Relaxed surfaces of C3F4 (Pbcn)

Miller indices refer to the conventional cell with roughly a = 8.3 Å, b = 5.1 Å, c = 8.3 Å. A slab's termination, or an adsorbate's site, needn't be the most stable one. Unless it was free, the lattice is the bulk crystal's, which may come from another functional.

A (100) slab (24 C and 32 F atoms), relaxed in r2SCAN+rVV10:
56
Lattice="4.954 0 0 0 8.0402 0 0 0 27.481" pbc="T T F"
F 2.357 3.212 6.42
F 2.597 7.232 6.42
F 4.523 1.221 7.01
F 0.431 5.241 7.01
C 1.714 2.446 7.254
C 3.24 6.466 7.254
C 0.419 2.001 7.745
C 4.535 6.022 7.745
C 1.721 1.547 8.201
C 3.233 5.567 8.201
F 4.542 2.786 8.499
F 0.412 6.806 8.499
F 2.377 0.755 9
F 2.577 4.775 9
F 4.848 0.763 10.49
F 0.106 4.783 10.49
F 2.054 2.791 10.985
F 2.9 6.811 10.985
C 4.195 1.564 11.283
C 0.759 5.585 11.283
C 2.897 2.024 11.744
C 2.057 6.044 11.744
C 4.194 2.486 12.206
C 0.76 6.506 12.206
F 2.055 1.256 12.504
F 2.899 5.276 12.504
F 4.845 3.288 13
F 0.109 7.308 13
F 2.368 3.288 14.481
F 2.586 7.308 14.481
F 4.532 1.256 14.977
F 0.422 5.276 14.977
C 1.717 2.486 15.275
C 3.237 6.506 15.275
C 0.42 2.024 15.737
C 4.534 6.044 15.737
C 1.718 1.564 16.198
C 3.236 5.585 16.198
F 4.531 2.791 16.496
F 0.423 6.811 16.496
F 2.371 0.763 16.991
F 2.583 4.783 16.991
F 4.854 0.755 18.481
F 0.1 4.775 18.481
F 2.065 2.786 18.982
F 2.889 6.806 18.982
C 4.198 1.547 19.28
C 0.756 5.567 19.28
C 2.896 2.001 19.736
C 2.058 6.022 19.736
C 4.191 2.446 20.227
C 0.763 6.466 20.227
F 2.046 1.221 20.471
F 2.908 5.241 20.471
F 4.834 3.212 21.061
F 0.12 7.232 21.061

A (001) slab (24 C and 32 F atoms), relaxed in r2SCAN+rVV10:
56
Lattice="4.954 0 0 0 7.9685 0 0 0 27.6069" pbc="T T F"
F 0.132 5.19 6.419
F 2.609 6.763 6.419
F 0.427 0.792 7.027
F 2.904 3.193 7.027
C 0.764 4.424 7.263
C 3.241 7.529 7.263
C 4.531 0.008 7.759
C 2.054 3.976 7.759
C 3.225 0.451 8.217
C 0.748 3.533 8.217
F 2.887 4.762 8.512
F 0.41 7.191 8.512
F 2.564 1.22 9.034
F 0.087 2.765 9.034
F 4.843 5.24 10.53
F 2.367 6.713 10.53
F 4.531 0.762 11.02
F 2.054 3.223 11.02
C 4.192 4.446 11.331
C 1.715 7.507 11.331
C 0.418 0.002 11.79
C 2.895 3.983 11.79
C 1.715 0.462 12.253
C 4.192 3.523 12.253
F 2.05 4.741 12.556
F 4.527 7.212 12.556
F 2.366 1.254 13.056
F 4.843 2.73 13.056
F 0.111 5.238 14.551
F 2.588 6.714 14.551
F 0.427 0.756 15.05
F 2.904 3.228 15.05
C 0.762 4.446 15.354
C 3.239 7.507 15.354
C 2.059 3.986 15.817
C 4.536 7.967 15.817
C 3.239 0.462 16.275
C 0.762 3.522 16.275
F 2.9 4.746 16.587
F 0.423 7.207 16.587
F 2.587 1.255 17.077
F 0.11 2.729 17.077
F 4.867 5.204 18.573
F 2.39 6.749 18.573
F 4.544 0.777 19.095
F 2.067 3.207 19.095
C 4.206 4.435 19.39
C 1.729 7.517 19.39
C 2.9 3.992 19.848
C 0.423 7.961 19.848
C 1.713 0.44 20.344
C 4.19 3.544 20.344
F 2.05 4.776 20.58
F 4.527 7.177 20.58
F 2.345 1.206 21.188
F 4.822 2.779 21.188

A (102) slab (36 C and 48 F atoms), relaxed in r2SCAN+rVV10:
84
Lattice="4.954 0 0 0 17.8504 0 0 0 27.1732" pbc="T T F"
F 4.795 15.701 6.519
C 4.169 15.339 7.602
F 2.053 14.075 7.911
C 2.879 15.116 8.236
F 2.027 16.131 8.574
C 4.187 14.943 8.846
F 0.46 3.078 9.013
F 4.506 11.98 8.991
F 2.328 9.926 9.338
F 2.614 1.06 9.362
C 3.249 2.126 9.758
C 1.694 10.987 9.751
F 4.85 14.625 9.921
C 4.543 2.739 10.008
F 4.802 8.53 10.033
C 0.403 11.607 9.995
F 0.112 17.565 10.072
C 3.241 3.364 10.175
C 1.708 12.21 10.206
F 2.59 4.441 10.509
F 2.367 13.263 10.596
F 4.526 11.241 11.021
F 0.396 2.388 11.059
C 4.169 8.234 11.133
C 0.762 17.22 11.148
F 2.897 15.986 11.439
F 2.014 7.06 11.489
C 2.879 8.077 11.783
C 2.056 17.015 11.773
F 2.9 0.188 12.113
F 2.062 9.128 12.105
C 4.185 7.872 12.387
C 0.756 16.815 12.388
F 4.564 4.881 12.512
F 0.426 13.763 12.605
F 2.382 2.842 13.019
F 2.571 11.76 13.026
C 1.731 3.914 13.37
C 3.222 12.825 13.396
F 4.846 7.554 13.462
F 0.101 16.471 13.46
C 0.435 4.542 13.553
C 4.519 13.437 13.62
F 4.853 1.508 13.714
F 0.107 10.425 13.711
C 1.732 5.154 13.778
C 3.223 14.065 13.804
F 2.383 6.219 14.147
F 2.572 15.137 14.154
F 4.528 4.216 14.568
F 0.39 13.098 14.661
C 4.198 1.164 14.785
C 0.769 10.107 14.786
F 2.892 8.851 15.068
F 2.054 17.791 15.06
C 2.898 0.964 15.401
C 2.075 9.902 15.39
F 2.057 1.993 15.734
F 2.94 10.919 15.685
C 4.192 0.759 16.025
C 0.785 9.745 16.04
F 4.558 15.591 16.114
F 0.428 6.738 16.152
F 2.587 4.716 16.577
F 2.364 13.538 16.665
C 3.246 5.769 16.967
C 1.713 14.615 16.998
F 4.842 0.414 17.102
F 0.152 9.449 17.14
C 4.551 6.372 17.178
C 0.41 15.24 17.165
F 0.104 3.354 17.252
C 3.26 6.992 17.422
C 1.705 15.853 17.415
F 2.626 8.053 17.835
F 2.34 16.919 17.811
F 0.448 5.999 18.182
F 4.494 14.901 18.16
C 0.767 3.036 18.327
F 2.927 1.848 18.599
C 2.075 2.863 18.937
F 2.9 3.904 19.262
C 0.785 2.64 19.571
F 0.159 2.278 20.654

A (201) slab (36 C and 48 F atoms), relaxed in r2SCAN+rVV10 with the first 36 atoms held:
84
Lattice="4.954 0 0 0 17.9466 0 0 0 26.4358" pbc="T T F"
C 0.763 10.63 11.146
F 2.588 3.554 11.202
F 2.903 11.863 11.425
C 3.24 2.483 11.556
F 4.843 7.811 11.664
C 4.537 1.865 11.765
C 2.06 10.838 11.765
F 4.843 13.865 11.865
C 3.24 1.247 11.974
F 2.903 9.813 12.104
F 2.588 0.176 12.327
C 0.763 11.046 12.383
F 4.528 5.116 12.528
F 0.426 2.216 12.786
C 4.191 14.232 12.931
F 2.366 7.156 12.987
F 2.051 15.465 13.21
C 1.714 6.085 13.341
F 0.111 11.413 13.449
C 0.417 5.467 13.55
C 2.894 14.44 13.55
F 0.111 17.467 13.65
C 1.714 4.849 13.759
F 2.051 13.415 13.889
F 2.366 3.778 14.112
C 4.191 14.648 14.168
F 0.426 8.719 14.313
F 4.528 5.818 14.571
C 0.763 17.834 14.716
F 2.588 10.758 14.772
F 2.903 1.121 14.995
C 3.24 9.687 15.126
F 4.843 15.015 15.234
C 2.06 0.096 15.335
C 4.537 9.069 15.335
C 3.24 8.451 15.544
F 0.18 3.034 6.505
C 0.804 3.41 7.584
F 2.913 4.688 7.87
C 2.093 3.65 8.215
F 4.841 6.739 8.266
F 2.949 2.646 8.572
C 0.783 3.84 8.817
F 4.495 15.91 8.969
C 4.193 7.06 9.349
F 2.357 17.909 9.355
F 2.049 8.272 9.66
C 1.708 16.847 9.734
F 0.117 4.215 9.871
C 2.896 7.246 9.978
C 0.406 16.243 9.971
F 0.113 10.291 10.07
C 1.702 15.608 10.147
F 2.061 6.211 10.307
F 2.34 14.522 10.479
C 4.194 7.451 10.594
F 0.425 1.515 10.742
F 4.547 16.593 11.017
F 4.83 3.135 15.443
F 2.902 17.018 15.675
F 2.594 7.387 15.925
C 0.763 0.302 15.954
F 4.547 12.298 16.105
F 0.423 9.42 16.356
C 4.163 3.516 16.494
F 2.387 14.331 16.563
F 2.006 4.729 16.73
C 1.731 13.265 16.921
F 0.109 0.663 17.022
C 2.853 3.718 17.091
C 0.428 12.656 17.129
F 2.021 2.687 17.431
C 1.723 12.036 17.361
C 4.141 3.946 17.727
F 2.366 10.975 17.758
F 0.399 15.881 17.862
F 4.536 13.022 18.139
F 2.609 0.009 18.402
C 3.245 16.867 18.731
F 4.764 4.315 18.809
C 4.54 16.23 18.908
C 3.237 15.628 19.142
F 2.583 14.567 19.52
F 0.45 16.56 19.911

A (101) slab (24 C and 32 F atoms), relaxed in r2SCAN+rVV10 with the first 28 atoms held:
56
Lattice="4.954 0 0 0 11.32 0 0 0 27.1993" pbc="T T F"
F 2.903 0.399 11.119
C 2.06 1.478 11.12
F 2.903 2.558 11.121
F 2.366 5.358 11.121
C 1.714 6.486 11.123
C 0.417 7.138 11.12
C 1.714 7.791 11.117
F 2.366 8.918 11.118
C 0.763 1.481 11.772
F 4.843 4.319 12.17
F 4.528 7.149 12.2
F 0.111 1.493 12.9
F 0.426 9.983 12.87
C 4.191 4.331 13.297
F 2.588 0.454 13.948
F 2.051 3.254 13.949
C 2.894 4.334 13.95
C 4.537 9.994 13.95
C 3.24 10.646 13.946
F 2.051 5.413 13.951
F 2.588 8.214 13.951
C 3.24 9.341 13.953
C 4.191 4.336 14.602
F 0.111 7.175 15
F 0.426 10.004 15.029
F 4.528 1.518 15.7
F 4.843 4.348 15.73
C 0.763 7.187 16.127
F 4.799 9.93 6.495
C 4.175 9.921 7.638
F 2.052 8.833 8.321
C 2.886 9.916 8.31
F 2.043 10.994 8.32
C 4.194 9.928 8.943
F 0.114 1.512 9.338
F 4.53 7.129 10.041
F 4.858 9.954 10.063
C 0.762 1.488 10.467
F 2.925 8.242 16.749
C 1.699 0.863 16.814
C 0.408 1.531 16.787
C 1.713 2.167 16.784
F 2.375 3.29 16.782
F 2.887 6.084 16.79
C 2.065 7.179 16.772
F 2.334 11.047 16.86
C 0.771 7.22 17.432
F 4.515 1.564 17.86
F 0.389 4.382 18.507
F 0.131 7.273 18.566
C 3.227 3.739 19.643
C 4.53 4.387 19.609
C 3.234 5.044 19.64
F 2.574 2.613 19.669
F 2.595 6.18 19.665
F 0.439 4.389 20.666

A (110) slab (36 C and 48 F atoms), relaxed in r2SCAN+rVV10:
84
Lattice="8.0402 0 0 0 9.3829 0 0 0 26.7777" pbc="T T F"
F 7.253 4.334 6.468
F 4.808 9.026 6.468
C 6.476 4.669 7.458
C 5.584 9.361 7.458
F 7.301 1.784 7.826
F 4.759 6.475 7.826
C 6.504 0.763 7.956
C 5.557 5.455 7.956
F 1.25 3.781 8.401
F 2.77 8.472 8.401
C 6.021 4.372 8.807
C 6.039 9.063 8.807
F 5.249 3.282 9.111
F 6.812 7.974 9.111
F 1.221 0.346 9.226
F 2.799 5.037 9.226
C 2.018 3.953 9.515
C 2.003 8.644 9.515
F 6.79 4.56 9.919
F 5.271 9.251 9.919
C 2.47 2.856 10.358
C 1.55 7.548 10.358
F 3.268 1.832 10.477
F 0.752 6.523 10.477
F 7.283 1.716 10.722
F 4.778 6.407 10.722
C 1.555 3.64 10.858
C 2.465 8.331 10.858
C 6.484 2.047 11.697
C 5.576 6.738 11.697
F 0.756 3.96 11.838
F 3.264 8.651 11.838
F 4.765 3.852 12.047
F 7.296 8.544 12.047
C 5.565 2.833 12.184
C 6.496 7.525 12.184
F 1.245 1.116 12.62
F 2.775 5.807 12.62
C 6.025 1.757 13.044
C 6.035 6.448 13.044
F 5.256 0.669 13.36
F 2.784 2.403 13.417
F 6.804 5.36 13.36
F 1.236 7.095 13.417
C 2.015 1.316 13.734
C 2.005 6.007 13.734
F 6.795 1.957 14.158
F 5.265 6.648 14.158
C 2.476 0.239 14.593
C 1.544 4.93 14.593
F 0.745 3.912 14.731
F 3.276 8.603 14.731
F 4.776 3.804 14.94
F 7.284 8.495 14.94
C 1.556 1.026 15.081
C 2.464 5.717 15.081
C 5.575 4.124 15.919
C 6.485 8.816 15.919
F 0.758 1.357 16.056
F 3.263 6.048 16.056
F 4.772 1.241 16.301
F 7.288 5.932 16.301
C 5.571 0.216 16.42
C 6.49 4.908 16.42
F 2.77 3.204 16.859
F 1.25 7.895 16.859
C 6.038 3.811 17.263
C 6.023 8.503 17.263
F 6.82 2.727 17.552
F 5.241 7.418 17.552
F 1.229 4.482 17.667
F 2.792 9.173 17.667
C 2.001 3.392 17.971
C 2.019 8.084 17.971
F 5.27 3.983 18.376
F 6.79 8.675 18.376
C 1.537 2.309 18.822
C 2.483 7.001 18.822
F 0.739 1.289 18.952
F 3.281 5.98 18.952
C 2.456 3.095 19.32
C 1.564 7.786 19.32
F 3.232 3.43 20.31
F 0.788 8.121 20.31

A (111) slab (36 C and 48 F atoms), relaxed in r2SCAN+rVV10:
84
Lattice="9.4439 0 0 2.5987 9.0159 0 0 0 24.5173" pbc="T T F"
F 4.047 8.181 6.502
F 8.271 4.182 6.586
F 6.893 1.172 7.329
F 10.821 8.489 7.299
F 4.801 3.112 7.592
F 2.678 5.963 7.682
C 4.348 8.467 7.734
C 8.413 4.372 7.921
C 9.707 8.975 7.911
F 9.494 5.202 8.043
C 3.792 3.748 8.115
C 3.01 4.795 8.147
F 7.604 7.373 8.074
C 8.625 8.127 8.393
C 2.524 0.058 8.593
F 3.553 0.823 8.835
C 8.079 3.362 8.917
C 7.293 4.4 8.851
F 1.645 2.926 9.054
C 2.741 3.747 9.118
C 4.05 8.267 9.145
F 6.234 5.049 9.264
C 9.372 8.69 9.301
F 8.397 2.218 9.455
F 4.268 7.079 9.791
F 2.955 8.792 9.772
F 5.527 2.306 10.278
F 10.862 6.26 10.279
F 2.98 3.881 10.457
F 9.665 8.896 10.555
F 8.127 6.398 10.971
F 6.823 8.119 10.953
F 2.257 1.133 11.421
F 9.567 3.981 11.441
C 11.197 6.516 11.511
C 5.733 2.444 11.624
C 7.033 6.929 11.598
F 6.83 3.259 11.713
C 1.236 1.774 11.917
C 9.901 2.821 11.928
F 4.932 5.359 11.902
C 5.957 6.124 12.15
C 2.536 7.113 12.368
C 5.437 1.4 12.589
C 4.658 2.446 12.6
F 3.561 7.877 12.615
F 8.509 0.961 12.804
C 9.605 1.777 12.893
C 10.904 6.308 12.919
C 6.74 6.721 13.006
F 5.771 0.239 13.077
F 3.638 3.088 13.096
F 9.81 6.838 13.546
F 1.67 5.117 13.565
F 8.272 4.34 13.963
F 2.915 0.34 14.06
F 9.811 1.914 14.24
F 7.075 6.976 14.238
F 5.538 4.445 14.746
F 4.225 6.157 14.726
F 6.941 2.003 15.062
C 8.565 4.546 15.217
F 11.703 8.188 15.253
C 3.154 0.474 15.4
C 4.443 4.969 15.372
F 4.249 1.294 15.464
C 7.259 0.858 15.6
F 2.342 3.397 15.682
C 10.644 8.837 15.666
C 3.37 4.162 15.924
C 9.312 5.109 16.124
C 2.102 0.473 16.403
F 10.332 5.864 16.443
C 5.483 8.442 16.37
F 8.443 8.035 16.474
C 8.23 4.261 16.607
C 9.524 8.864 16.596
C 4.145 4.769 16.783
F 5.815 7.273 16.835
F 1.094 1.109 16.925
F 8.446 3.048 17.188
F 7.116 4.748 17.218
F 7.068 0.039 17.931
F 4.446 5.055 18.015

A (212) slab (60 C and 80 F atoms), relaxed in r2SCAN+rVV10:
140
Lattice="11.32 0 0 5.7107 11.4105 0 0 0 26.0501" pbc="T T F"
F 1.478 2.888 6.46
F 15.515 8.91 6.583
F 6.007 11.04 6.733
F 8.164 10.969 6.753
F 5.228 0.211 6.86
F 8.792 0.221 6.873
F 9.766 8.008 7.011
C 1.397 0.331 7.131
C 6.352 0.764 7.214
C 7.659 0.767 7.22
C 1.442 1.788 7.159
F 7.006 3.147 7.412
C 7.002 1.874 7.896
C 15.553 8.914 7.882
C 1.407 1.181 8.313
C 9.832 8.232 8.347
F 9.852 6.985 8.91
F 12.718 7.226 8.88
C 10.521 9.371 8.936
C 4.24 8.258 9.013
C 9.22 9.381 9.001
F 9.845 1.777 9.068
F 11.631 3.924 9.133
C 15.563 9.707 9.103
F 2.47 3.939 9.151
F 11.673 9.944 9.176
F 6.998 2.022 9.255
F 5.267 4.47 9.335
F 4.202 0.981 9.414
F 8.828 4.448 9.388
F 8.112 9.963 9.368
C 12.7 4.668 9.538
F 5.318 10.434 9.527
F 14.48 10.429 9.528
F 1.374 1.23 9.616
C 12.694 6.121 9.576
C 6.394 5.024 9.677
C 7.7 5.017 9.696
F 4.222 7.123 9.655
F 7.055 7.413 9.845
C 7.042 6.136 10.347
C 9.842 1.786 10.372
C 12.685 5.508 10.727
C 4.194 1.169 10.772
F 9.902 11.309 11.284
F 7.004 0.185 11.395
C 3.536 2.289 11.421
C 4.841 2.293 11.422
C 9.841 1.135 11.503
F 11.617 8.288 11.542
F 13.776 8.288 11.536
C 9.843 2.585 11.585
F 9.851 6.076 11.573
F 5.967 2.865 11.744
F 7.019 6.316 11.705
F 2.407 2.846 11.753
F 5.26 8.749 11.848
F 4.199 5.268 11.853
F 8.821 8.733 11.889
F 8.765 3.314 12.01
F 10.924 3.315 12.004
F 12.67 5.549 12.029
C 12.697 9.018 11.961
C 12.701 10.467 12.045
F 9.83 0.007 12.154
C 6.387 9.309 12.187
C 7.692 9.3 12.206
F 1.346 0.286 12.322
C 7.038 10.43 12.841
C 9.842 6.078 12.874
C 4.18 5.463 13.209
C 12.697 9.816 13.176
F 4.162 4.196 13.728
C 3.527 6.594 13.844
F 6.998 4.476 13.896
C 4.831 6.584 13.863
F 5.904 1.168 14.046
F 8.063 1.169 14.04
C 9.838 5.426 14.005
F 9.868 10.344 14.021
C 9.842 6.875 14.089
F 5.959 7.144 14.202
F 13.718 7.16 14.161
F 7.02 10.625 14.197
F 3.101 1.637 14.297
F 10.861 1.618 14.306
F 15.519 9.577 14.345
C 6.985 1.898 14.465
C 6.987 3.348 14.547
F 8.762 7.605 14.514
F 10.922 7.605 14.508
F 12.687 9.817 14.477
C 1.972 2.193 14.629
C 11.987 2.189 14.628
F 9.824 4.298 14.656
F 12.636 4.584 14.766
C 12.634 3.314 15.278
C 9.854 10.386 15.323
C 6.986 2.697 15.678
C 15.496 9.757 15.703
F 15.483 8.48 16.206
F 4.134 3.253 16.434
F 6.996 8.77 16.395
C 14.838 10.877 16.354
C 16.144 10.87 16.373
F 5.901 5.459 16.523
F 8.059 5.464 16.523
C 9.844 9.773 16.474
C 9.839 11.225 16.512
F 12.625 3.501 16.636
F 0.241 0.012 16.715
F 8 0.035 16.662
F 3.107 5.93 16.682
F 9.83 2.461 16.795
F 3.038 0.544 16.899
F 5.197 0.559 16.917
F 10.866 5.949 16.874
C 6.975 6.186 16.947
F 6.983 2.705 16.982
C 13.319 6.512 17.049
C 6.978 7.636 17.037
C 12.018 6.522 17.114
F 12.687 8.908 17.14
F 9.821 8.667 17.17
C 4.101 3.302 17.737
C 12.707 7.661 17.703
C 9.826 2.609 18.154
C 6.986 6.98 18.168
F 9.822 1.336 18.638
C 9.169 3.716 18.83
C 10.476 3.719 18.836
C 4.066 2.695 18.891
C 4.111 4.151 18.919
F 12.773 7.885 19.039
F 8.036 4.262 19.177
F 11.6 4.271 19.19
F 3.055 4.924 19.297
F 5.211 4.853 19.317
F 7.024 6.984 19.467
F 4.03 1.595 19.59

A (012) slab (48 C and 64 F atoms), relaxed in r2SCAN+rVV10:
112
Lattice="7.9685 0 0 0 12.7598 0 0 0 28.8895" pbc="T T F"
F 1.305 11.757 6.526
C 0.483 11.756 7.537
F 2.753 1.031 8.037
F 7.003 6.569 8.199
C 7.512 11.171 8.233
F 6.708 10.165 8.414
F 7.2 0.842 8.625
C 7.963 12.472 8.706
C 3.534 0.993 9.082
F 0.577 5.53 9.296
C 7.835 6.692 9.265
F 1.239 8.955 9.42
F 1.244 2.87 9.611
C 0.421 7.969 9.696
F 4.774 8.423 9.727
C 4.437 0.374 9.793
F 0.737 12.641 9.84
F 5.205 12.096 9.981
F 4.783 2.791 10.24
C 4.001 1.675 10.279
C 7.482 7.439 10.467
C 0.447 2.874 10.64
C 3.996 8.623 10.827
F 3.232 7.498 10.921
F 2.744 10.95 10.966
F 2.737 4.796 11.182
C 3.528 9.939 11.238
F 7.22 10.426 11.217
F 3.234 1.83 11.398
C 7.501 2.283 11.359
F 6.739 7.49 11.537
F 6.723 1.259 11.577
C 7.952 3.583 11.821
F 7.181 4.713 11.768
C 4.436 9.383 11.99
C 3.529 4.797 12.212
C 0.008 10.6 12.348
F 0.772 9.467 12.415
F 1.252 0.154 12.593
F 1.254 6.7 12.786
C 0.462 11.9 12.806
F 4.724 12.355 12.766
F 0.746 3.753 12.946
C 4.448 4.211 12.932
F 5.213 9.422 13.035
F 5.234 3.195 13.15
C 3.98 5.501 13.403
F 4.736 6.643 13.363
C 7.507 11.317 13.52
C 0.46 6.694 13.817
C 3.972 12.529 13.9
F 3.21 11.393 13.97
F 2.725 2.08 14.158
F 2.728 8.622 14.338
C 3.518 1.068 14.363
F 7.196 1.524 14.362
F 3.212 5.653 14.528
C 7.503 6.11 14.527
F 6.712 11.316 14.552
F 6.709 5.097 14.731
F 7.194 8.545 14.92
C 7.956 7.409 14.989
C 4.444 0.483 15.073
C 3.523 8.62 15.369
F 0.752 0.535 15.527
C 7.964 1.676 15.487
F 1.25 3.983 15.74
F 4.731 3.425 15.944
F 1.229 10.515 15.854
C 0.463 2.966 15.957
F 5.238 0.477 16.104
F 0.739 7.583 16.123
C 4.446 8.037 16.083
F 5.237 7.024 16.297
C 3.992 9.337 16.542
F 4.756 10.471 16.475
C 7.514 2.38 16.677
C 0.452 10.554 16.899
F 3.197 2.465 17.122
C 3.967 3.595 17.068
F 2.739 5.919 17.312
F 2.754 12.447 17.353
C 3.516 4.895 17.53
F 7.219 5.348 17.491
F 6.721 2.382 17.708
F 3.236 9.512 17.673
C 7.512 9.999 17.652
F 6.728 8.988 17.924
F 7.216 12.44 17.969
C 0.011 11.314 18.062
C 4.431 4.304 18.25
C 3.498 12.498 18.423
F 0.799 4.387 18.65
C 0.017 5.502 18.61
F 1.22 7.841 18.909
F 4.721 7.296 19.049
C 0.453 6.804 19.096
F 0.789 11.514 19.163
C 4.405 11.968 19.194
F 5.228 4.308 19.278
F 5.223 10.983 19.47
C 3.851 0.486 19.625
F 4.561 1.648 19.594
C 7.518 6.184 19.808
C 3.979 7.465 20.184
F 3.216 6.335 20.265
F 2.723 9.773 20.476
F 3.019 0.609 20.69
C 3.528 8.767 20.657
F 6.737 6.146 20.853
C 4.467 8.181 21.352
F 5.29 8.18 22.363

A (010) slab (36 C and 48 F atoms), relaxed in r2SCAN+rVV10:
84
Lattice="8.0402 0 0 0 7.9685 0 0 0 30.1373" pbc="T T F"
F 4.842 1.322 6.461
F 7.219 6.646 6.461
C 5.59 0.484 7.117
C 6.47 7.485 7.117
C 6.03 0 8.417
F 2.782 0.754 8.392
F 1.238 7.215 8.392
F 4.767 2.734 8.99
F 7.293 5.235 8.99
C 2.01 0 9.228
F 6.824 0.731 9.255
F 5.236 7.237 9.255
C 5.565 3.525 9.648
C 6.495 4.444 9.648
C 1.554 0.466 10.529
C 2.466 7.503 10.529
F 2.787 3.235 10.915
C 6.03 3.984 10.947
F 1.234 4.734 10.915
F 0.757 1.267 11.182
F 3.263 6.702 11.182
F 4.767 1.253 11.463
F 7.293 6.715 11.463
F 6.794 3.222 11.786
C 2.01 3.984 11.753
F 5.267 4.747 11.786
C 5.568 0.461 12.117
C 6.492 7.508 12.117
C 1.552 3.52 13.053
C 2.468 4.449 13.053
C 6.03 0 13.415
F 2.78 0.757 13.387
F 1.24 7.212 13.387
F 0.755 2.723 13.707
F 3.266 5.246 13.707
F 4.769 2.729 13.955
F 7.291 5.239 13.955
C 2.01 0 14.23
F 6.797 0.759 14.256
F 5.263 7.209 14.256
C 5.569 3.522 14.609
C 6.491 4.446 14.609
C 1.549 0.462 15.528
C 2.471 7.507 15.528
F 2.777 3.225 15.881
C 6.03 3.984 15.907
F 1.243 4.744 15.881
F 0.749 1.255 16.182
F 3.271 6.714 16.182
F 4.775 1.262 16.43
F 7.286 6.707 16.43
F 6.8 3.228 16.75
C 2.01 3.984 16.722
F 5.26 4.741 16.75
C 5.573 0.465 17.084
C 6.488 7.504 17.084
C 1.548 3.523 18.02
C 2.472 4.445 18.02
C 6.03 0 18.384
F 2.774 0.763 18.351
F 1.246 7.206 18.351
F 0.747 2.731 18.675
F 3.273 5.237 18.675
F 4.777 2.718 18.955
F 7.283 5.251 18.955
C 2.01 0 19.19
F 6.807 0.75 19.222
F 5.254 7.219 19.222
C 5.574 3.519 19.608
C 6.487 4.45 19.608
C 1.545 0.459 20.489
C 2.475 7.509 20.489
F 2.804 3.253 20.882
C 6.03 3.984 20.909
F 1.216 4.716 20.882
F 0.747 1.25 21.147
F 3.273 6.718 21.147
F 6.802 3.23 21.745
C 2.01 3.984 21.72
F 5.258 4.738 21.745
C 1.57 3.501 23.02
C 2.45 4.468 23.02
F 0.821 2.662 23.676
F 3.199 5.307 23.676

A (011) slab (36 C and 48 F atoms), relaxed in r2SCAN+rVV10:
84
Lattice="7.9685 0 0 0 9.4439 0 0 0 28.9185" pbc="T T F"
F 2.677 5.29 6.548
C 3.507 4.991 7.509
F 5.292 3.246 7.833
C 4.465 4.237 7.982
F 7.116 1.165 8.445
F 1.293 6.73 8.617
C 4.004 5.327 8.834
F 4.752 6.44 9.09
F 0.699 9.346 9.251
C 7.911 1 9.535
C 0.483 6.413 9.587
F 6.743 4.593 9.922
F 3.278 5.134 9.974
C 7.526 5.626 10.066
C 0.432 2.109 10.342
F 1.23 3.145 10.399
F 4.742 2.605 10.528
F 2.76 8.057 10.715
C 7.491 1.35 10.886
C 0.004 6.706 10.929
F 7.202 7.793 11.231
F 3.224 1.301 11.338
C 3.979 2.397 11.644
C 3.551 7.72 11.69
F 6.721 1.054 11.896
F 5.258 5.9 12.05
F 0.753 6.5 12.053
C 4.469 6.93 12.179
C 3.514 3.476 12.501
F 7.226 3.914 12.616
F 2.719 4.502 12.628
F 1.26 9.342 12.859
C 4.438 2.698 12.991
C 3.997 7.994 13.047
F 0.77 2.608 13.434
F 4.751 9.087 13.383
C 0.008 3.703 13.743
C 0.465 9.002 13.832
F 5.231 2.367 13.971
F 6.716 7.191 14.171
F 3.227 7.768 14.156
C 7.507 8.217 14.311
C 0.461 4.777 14.608
F 1.252 5.803 14.748
F 4.742 5.226 14.763
F 2.738 1.183 14.947
C 7.504 3.992 15.086
C 7.961 9.291 15.176
F 7.199 0.941 15.484
F 3.218 3.906 15.536
C 3.53 0.852 15.928
C 3.971 4.999 15.872
F 6.709 3.652 16.06
F 5.25 8.491 16.291
F 0.742 9.08 16.303
C 4.455 0.073 16.418
C 3.499 6.063 16.739
F 7.215 6.494 16.865
F 2.711 7.093 16.869
F 1.247 2.496 17.023
C 4.417 5.274 17.228
C 3.99 1.153 17.274
F 4.745 2.248 17.58
F 0.767 5.201 17.688
C 0.477 2.2 18.032
C 7.964 6.288 17.989
F 5.209 4.937 18.203
F 3.227 0.944 18.39
F 6.739 0.405 18.519
C 7.537 1.441 18.577
C 0.443 7.368 18.853
F 4.691 7.86 18.945
F 1.226 8.401 18.996
C 7.485 6.581 19.332
C 0.058 2.55 19.384
F 7.27 3.648 19.668
F 3.216 6.554 19.828
C 3.964 7.666 20.085
F 6.676 6.263 20.302
F 0.853 2.385 20.474
C 3.504 8.756 20.936
F 2.677 0.303 21.085
C 4.461 8.002 21.41
F 5.292 7.703 22.37
